Relaxed structures: amorphous Hf oxynitride with 48% N

A learned potential made each cell by melting and quenching, and DFT then relaxed it at 0 K.

A cell of the glass, with its volume free (Hf39N30O33), relaxed in r2SCAN+rVV10:
102
Lattice="10.9347 0 0 0 10.9347 0 0 0 10.9347" pbc="T T T"
O 2.804 2.251 0.031
O 2.297 5.633 0.004
O 2.969 8.05 0.095
N 5.748 10.149 0.217
O 10.923 4.585 0.372
Hf 9.166 5.647 0.608
N 0.02 7.154 0.735
Hf 9.816 0.4 0.848
O 5.315 7.25 0.779
N 5.796 1.823 0.902
Hf 1.11 2.984 0.87
Hf 4.345 3.361 0.984
Hf 6.933 8.67 1.018
Hf 7.576 2.981 1.329
N 3.37 10.059 1.452
O 8.331 7.211 1.619
O 0.381 9.818 1.615
N 8.519 9.94 1.765
O 5.93 4.227 1.925
Hf 1.338 5.821 1.896
N 2.639 4.054 2.036
Hf 5.104 0.203 2.07
N 0.387 1.544 2.061
Hf 4.14 8.033 2.175
Hf 9.931 8.4 2.242
O 8.763 1.607 2.449
Hf 1.987 0.084 2.526
N 8.684 4.56 2.498
O 2.519 7.091 2.937
N 5.794 9.181 2.887
O 0.367 4.22 3.113
N 3.557 1.426 3.228
O 0.104 6.918 3.3
O 6.409 0.858 3.502
Hf 6.791 5.233 3.45
O 5.254 6.675 3.57
Hf 10.128 2.485 3.702
Hf 8.137 10.746 3.724
Hf 2.383 3.25 3.934
O 9.842 9.303 4.077
N 1.953 9.745 4.064
Hf 9.827 5.543 4.263
N 7.967 6.768 4.532
N 6.761 3.637 4.622
Hf 5.339 2.082 4.684
Hf 6.271 8.068 4.677
O 0.98 1.77 4.778
Hf 1.459 7.807 4.757
O 4.046 3.69 4.943
O 9.002 1.197 4.989
N 7.484 9.668 5.405
N 9.79 3.851 5.467
Hf 2.218 0.173 5.602
N 1.615 4.301 5.583
O 2.927 6.766 5.646
N 10.592 6.817 5.837
Hf 9.16 8.335 5.827
O 3.968 0.948 6.008
Hf 7.95 3.053 6.161
N 6.473 1.52 6.354
O 5.271 8.027 6.488
N 1.96 9.215 6.586
Hf 0.667 3.047 6.732
Hf 3.256 4.705 6.724
Hf 7.995 0.131 6.944
O 1.098 0.865 7.307
Hf 3.33 7.863 7.266
O 5.129 4.098 7.407
Hf 9.51 5.632 7.404
N 9.672 9.693 7.378
N 8.218 7.415 7.519
O 9.112 1.781 7.647
Hf 4.843 2.066 7.681
N 2.692 2.95 7.784
N 8.083 4.291 7.793
Hf 0.683 9.872 8.029
Hf 6.464 8.168 8.248
N 10.916 4.331 8.305
N 2.824 6.157 8.347
O 6.928 10.286 8.456
N 6.334 2.393 9.011
Hf 6.435 4.429 9.049
O 5.806 6.401 8.951
N 0.593 7.963 8.982
O 4.402 8.502 8.958
O 4.128 0.709 9.094
Hf 9.365 8.319 9.106
Hf 2.119 1.523 9.185
Hf 9.275 2.975 9.268
Hf 0.879 5.906 9.5
O 9.619 6.257 9.474
N 1.853 10.423 9.717
Hf 6.668 0.815 10.139
O 0.273 2.092 10.06
Hf 4.04 6.469 10.082
O 7.573 8.241 10.068
O 10.094 9.896 10.267
Hf 3.868 9.952 10.284
O 4.729 4.55 10.397
N 7.999 4.228 10.609
N 8.502 1.554 10.719
Hf 1.065 8.816 10.866

A cell of the glass, with its volume free (Hf39N30O33), relaxed in r2SCAN+rVV10:
102
Lattice="10.834 0 0 0 10.834 0 0 0 10.834" pbc="T T T"
Hf 0.803 6.324 0.138
Hf 8.408 7.233 0.449
O 7.603 1.335 0.498
Hf 2.765 3.627 0.551
O 10.243 8.238 0.648
Hf 5.44 6.086 0.718
Hf 8.538 4.165 0.783
N 5.08 10.326 0.851
N 10.155 0.17 1.099
O 10.011 2.825 1.092
N 2.207 9.923 1.167
O 1.889 1.942 1.561
N 1.776 5.259 1.707
O 4.203 2.938 1.874
N 9.238 5.769 1.912
N 7.02 7.502 1.942
Hf 3.627 0.871 2.082
N 3.952 7.555 2.114
O 7.328 3.639 2.267
Hf 5.468 8.941 2.358
Hf 7.792 1.08 2.537
Hf 10.055 9.431 2.482
Hf 0.223 1.713 2.692
O 5.468 5.335 2.679
Hf 2.312 8.686 2.805
O 0.437 7.712 2.884
N 5.855 1.2 3.092
Hf 0.223 5.605 3.117
Hf 3.502 5.709 3.308
O 3.805 10.046 3.268
Hf 5.525 3.279 3.441
Hf 7.572 5.844 3.356
N 8.363 10.044 3.479
N 0.47 10.511 3.623
N 9.152 1.97 3.781
O 0.653 3.624 3.785
N 3.135 1.375 4.139
O 1.771 6.06 4.356
O 5.596 9.072 4.384
N 3.84 4.093 4.531
O 9.628 5.372 4.639
O 6.692 4.603 4.752
O 7.925 7.173 4.835
Hf 5.13 0.561 4.947
O 2.413 8.675 4.901
Hf 9.538 0.441 5.108
Hf 2.264 2.873 5.156
O 4.224 6.466 5.185
Hf 7.4 9.145 5.215
Hf 1.972 10.714 5.216
N 0.505 1.635 5.282
Hf 10.046 3.465 5.52
O 5.442 2.413 5.678
N 7.173 0.279 5.797
Hf 4.215 8.377 5.95
Hf 5.266 4.533 6.265
Hf 2.202 5.923 6.304
Hf 9.339 6.723 6.335
O 9.068 8.999 6.417
N 3.88 10.407 6.359
N 0.591 10.159 6.722
N 9.299 1.905 6.764
N 0.922 4.111 6.777
O 0.468 6.996 6.783
O 6.102 8.549 6.777
N 2.453 1.73 7.052
N 9.141 4.884 7.2
Hf 7.268 1.635 7.31
Hf 0.402 1.208 7.467
N 3.559 4.744 7.472
N 3.121 7.471 7.473
O 6.611 3.598 7.574
O 5.916 6.024 7.778
Hf 1.441 8.661 7.858
O 8.215 7.247 8.093
Hf 3.739 0.486 8.224
Hf 2.416 3.355 8.334
Hf 9.035 9.435 8.407
Hf 7.557 5.047 8.548
Hf 6.21 7.897 8.643
O 5.569 1.346 8.718
Hf 10.507 4.368 8.683
N 8.068 0.413 8.833
O 10.652 8.466 9.035
O 5.08 9.715 9.009
O 0.284 2.488 9.143
O 10.481 0.071 9.209
Hf 3.418 6.162 9.229
N 2.339 10.126 9.17
O 8.69 3.431 9.603
N 1.585 4.874 9.661
O 3.128 2.227 9.821
O 7.606 8.866 9.966
Hf 6.418 0.13 10.073
O 9.844 5.741 10.088
N 4.859 7.42 10.116
N 2.086 7.621 10.187
Hf 9.47 1.458 10.316
Hf 3.641 9.092 10.542
N 4.226 4.825 10.633
N 7.238 5.653 10.573
Hf 0.672 9.751 10.624

A cell of the glass, with its volume free (Hf39N30O33), relaxed in r2SCAN+rVV10:
102
Lattice="10.9153 0 0 0 10.9153 0 0 0 10.9153" pbc="T T T"
N 0.366 3.919 0.174
O 4.797 6.67 0.171
Hf 9.278 9.926 0.17
O 7.842 0.498 0.275
N 1.747 0.967 0.38
Hf 9.319 4.703 0.448
O 10.629 6.562 0.387
N 3.15 3.502 0.622
Hf 7.047 7.263 0.643
Hf 4.976 4.614 0.885
Hf 4.437 8.652 0.857
Hf 3.801 1.49 0.992
N 8.835 2.711 0.965
Hf 0.028 2.098 1.114
N 7.062 5.219 1.142
Hf 1.574 9.91 1.116
N 8.598 8.415 1.456
Hf 1.815 4.765 1.603
O 10.444 0.098 1.692
N 5.62 0.095 1.894
Hf 7.259 1.401 2.103
O 5.521 2.919 2.082
O 5.879 8.027 2.223
Hf 10.275 7.23 2.257
O 3.779 5.447 2.441
N 3.179 9.155 2.42
N 9.469 5.349 2.568
N 0.805 3.254 2.745
N 0.548 8.922 2.706
O 8.221 10.806 3.135
N 3.451 1.281 3.186
Hf 7.477 4.822 3.157
N 1.124 6.21 3.179
Hf 7.302 8.808 3.417
Hf 10.117 10.208 3.593
Hf 4.445 10.368 3.551
O 7.454 2.692 3.713
Hf 2.022 8.114 3.912
O 7.367 6.762 4.041
Hf 1.759 2.061 4.128
Hf 4.947 2.606 4.073
Hf 10.792 4.704 4.141
O 9.27 8.391 4.23
Hf 3.965 5.403 4.431
N 5.805 4.552 4.592
N 0.386 0.496 4.718
N 3.174 3.614 4.783
N 6.083 9.727 4.753
O 8.724 4.587 4.867
O 3.159 9.613 5.003
O 2.878 6.808 5.39
N 0.435 3.229 5.612
Hf 8.736 6.698 5.574
N 5.884 1.712 5.691
O 0.916 8.568 5.674
Hf 7.228 3.41 5.848
O 2.58 1.346 6.004
N 10.667 5.947 5.975
Hf 1.76 10.434 6.167
O 8.719 10.902 6.201
Hf 6.632 10.862 6.311
Hf 10.275 1.513 6.351
Hf 2.283 3.218 6.793
Hf 1.402 6.81 6.897
O 8.204 8.191 6.867
O 8.81 2.742 6.99
O 8.172 5.458 7.114
O 6.152 3.816 7.471
Hf 10.104 4.433 7.542
N 0.152 0.114 7.559
Hf 9.717 9.47 7.564
N 2.778 5.032 7.725
O 5.694 6.775 8.142
O 0.201 8.103 8.146
N 5.633 9.994 8.054
O 2.515 10.551 8.086
N 0.525 2.867 8.206
O 2.786 7.68 8.374
Hf 6.955 8.373 8.578
N 3.013 2.371 8.694
O 0.429 5.658 8.664
O 6.903 1.436 8.767
Hf 5.072 2.658 8.77
Hf 7.052 5.159 8.791
Hf 3.81 9.435 8.913
Hf 4.008 6.093 9.035
Hf 1.291 1.052 9.096
N 8.56 9.7 9.158
N 8.743 4.092 9.403
Hf 1.834 4.014 9.605
N 5.202 4.479 9.698
O 7.855 6.813 9.729
Hf 8.576 2.074 9.82
Hf 0.96 7.372 9.91
O 10.285 1.089 10.088
Hf 6.124 10.907 10.17
O 2.332 5.853 10.491
N 6.12 8.808 10.451
O 5.377 1.919 10.625
N 4.063 10.532 10.614
O 0.2 9.192 10.669
O 2.56 8.475 10.773

A cell of the glass, with its volume free (Hf39N30O33), relaxed in r2SCAN+rVV10:
102
Lattice="10.8841 0 0 0 10.8841 0 0 0 10.8841" pbc="T T T"
O 10.818 8.542 0.035
Hf 1.274 5.333 0.523
Hf 6.756 2.769 0.619
Hf 7.819 10.62 0.588
Hf 6.571 7.371 0.814
N 6.541 5.246 0.881
Hf 8.687 5.087 0.958
Hf 1.016 1.757 1.094
Hf 1.485 8.719 1.234
N 6.259 9.415 1.344
Hf 4.585 0.025 1.46
O 3.061 1.545 1.52
O 8.518 7.098 1.513
O 0.945 10.67 1.566
N 6.662 0.941 1.829
O 1.78 3.73 1.991
N 1.963 6.666 2.078
O 5.302 3.156 2.191
N 7.971 3.467 2.236
N 3.409 9.259 2.315
O 8.841 10.341 2.347
O 10.358 5.171 2.368
N 10.522 1.72 2.606
N 5.709 7.024 2.738
O 0.039 8.59 2.789
Hf 6.023 5.016 2.872
Hf 3.6 2.716 3.082
Hf 3.703 7.343 3.137
Hf 9.609 7.147 3.32
Hf 6.968 9.991 3.341
Hf 10.673 10.631 3.301
Hf 9.752 3.351 3.388
N 4.62 0.838 3.555
Hf 6.787 2.168 3.558
N 3.744 4.967 3.625
Hf 1.611 5.164 3.717
N 7.853 5.703 4.041
O 8.308 8.521 4.106
O 1.733 0.472 4.195
Hf 3.348 10.184 4.187
O 5.489 8.986 4.433
N 0.538 3.571 4.672
O 0.093 6.387 4.734
Hf 6.731 7.327 4.706
N 7.015 0.513 4.799
N 8.488 2.922 5.016
N 5.719 3.329 4.996
N 3.092 8.123 4.982
O 10.298 0.545 5.282
O 3.257 2.535 5.275
O 0.293 9.029 5.401
Hf 1.363 1.942 5.597
Hf 7.348 4.571 5.822
Hf 4.132 4.683 5.803
N 2.133 5.45 5.918
N 5.658 6.03 5.853
Hf 8.483 1.17 6.001
Hf 5.113 1.41 6.015
Hf 1.477 7.547 6.12
O 4.094 10.467 6.066
Hf 10.869 4.784 6.346
Hf 4.637 8.504 6.532
O 6.699 8.38 6.644
O 8.963 5.598 6.651
Hf 10.775 10.11 7.025
O 1.399 0.713 7.291
O 1.362 3.319 7.305
N 6.842 1.413 7.377
O 3.421 7.121 7.617
N 0.369 6.184 7.822
N 9.665 1.01 7.892
N 4.2 1.339 7.938
O 7.195 4.261 7.905
N 1.537 9.027 7.935
N 9.648 8.716 8.029
O 9.912 3.616 8.054
N 4.165 4.362 8.062
Hf 2.319 5.331 8.279
Hf 7.742 8.34 8.345
N 4.635 9.446 8.428
Hf 2.82 10.686 8.607
Hf 0.362 2.111 8.687
Hf 8.191 2.4 8.699
Hf 9.099 5.356 8.756
Hf 5.868 0.295 8.924
Hf 0.31 7.842 9.132
Hf 3.677 2.734 9.359
Hf 6.082 5.096 9.499
N 7.635 6.667 9.473
Hf 3.623 7.936 9.515
O 7.205 9.638 9.701
O 2.026 1.333 9.761
O 2.028 4.007 9.938
N 2.039 6.674 10.013
N 7.399 1.282 10.16
N 8.057 3.975 10.171
O 5.102 6.886 10.272
O 4.646 0.794 10.441
O 5.213 3.451 10.359
O 10.305 5.573 10.515
O 2.743 9.496 10.476
O 10.58 2.296 10.567

A cell of the glass, with its volume free (Hf39N30O33), relaxed in r2SCAN+rVV10:
102
Lattice="10.9353 0 0 0 10.9353 0 0 0 10.9353" pbc="T T T"
Hf 0.254 5.785 0.021
N 2.036 1.664 0.122
O 10.072 7.501 0.068
O 4.455 7.3 0.528
Hf 2.844 3.745 0.787
N 6.784 4.977 0.883
N 9.898 1.973 1.008
N 9.575 4.812 1.074
Hf 5.447 1.002 1.211
Hf 5.727 8.836 1.185
O 4.183 10.324 1.242
O 7.428 7.825 1.451
Hf 0.773 1.123 1.727
N 1.622 5.748 1.65
N 10.854 10.106 1.68
N 7.008 10.531 1.674
O 4.277 2.552 1.806
O 7.008 2.283 2.043
O 4.208 5.024 1.96
Hf 8.944 9.209 2.038
Hf 8.303 6.1 2.088
Hf 3.349 6.745 2.204
O 1.733 3.126 2.437
Hf 9.134 3.147 2.455
Hf 5.933 4.007 2.544
N 9.544 7.487 3.028
N 4.792 8.214 3.025
N 2.162 0.436 3.207
Hf 7.324 0.608 3.451
O 5.094 0.659 3.507
O 10.616 1.386 3.464
N 7.625 4.813 3.533
Hf 3.197 2.22 3.647
Hf 3.654 9.964 3.599
Hf 1.124 4.89 3.724
O 8.939 10.352 3.778
O 10.356 3.886 3.894
O 1.828 8.864 4.015
Hf 0.352 10.406 4.143
O 8.297 2.192 4.24
O 2.912 6.194 4.193
N 4.939 3.363 4.38
Hf 5.627 7.854 4.917
N 2.134 3.579 4.968
Hf 9.598 7.394 5.033
O 7.536 8.404 5.035
Hf 10.096 2.165 5.267
O 6.806 0.184 5.353
N 0.387 6.236 5.41
O 3.48 1.172 5.535
N 4.168 9.171 5.514
Hf 3.95 4.815 5.618
N 5.663 5.967 5.597
Hf 5.533 1.771 5.706
Hf 7.379 4.772 5.661
Hf 1.967 7.563 5.651
N 10.287 9.239 5.795
N 0.674 0.776 5.881
Hf 8.281 9.95 6.13
N 8.688 6.166 6.42
N 9.4 3.57 6.604
O 9.088 0.83 6.702
Hf 2.119 2.323 6.663
N 6.603 3.125 6.832
O 2.782 6.141 6.868
Hf 3.507 10.473 7
Hf 10.321 5.237 7.184
N 3.786 3.549 7.323
N 1.882 8.962 7.254
N 5.157 0.859 7.495
Hf 0.311 10.248 7.513
Hf 8.253 2.362 7.829
O 7.45 9.279 7.822
O 1.063 3.626 7.865
N 2.077 0.874 8.316
Hf 5.207 2.71 8.709
Hf 2.801 4.933 8.661
O 10.097 8.906 8.665
N 4.115 9.65 8.771
O 4.16 6.52 8.935
Hf 2.79 8.044 8.933
Hf 5.991 10.503 8.887
O 7.668 0.782 9.105
O 9.957 5.333 9.193
O 9.618 2.589 9.387
O 7.042 3.331 9.392
O 1.483 6.47 9.357
Hf 0.757 2.237 9.5
N 7.336 6.338 9.542
Hf 8.218 8.185 9.454
O 10.745 0.266 9.613
N 4.19 4.128 10.064
Hf 3.089 0.048 10.174
N 5.051 1.062 10.17
Hf 8.284 4.657 10.243
O 6.415 8.937 10.177
O 1.393 4.089 10.304
Hf 5.479 5.883 10.384
N 2.038 9.212 10.438
Hf 9.023 0.809 10.564
Hf 0.058 9.264 10.66
O 8.847 9.716 10.849
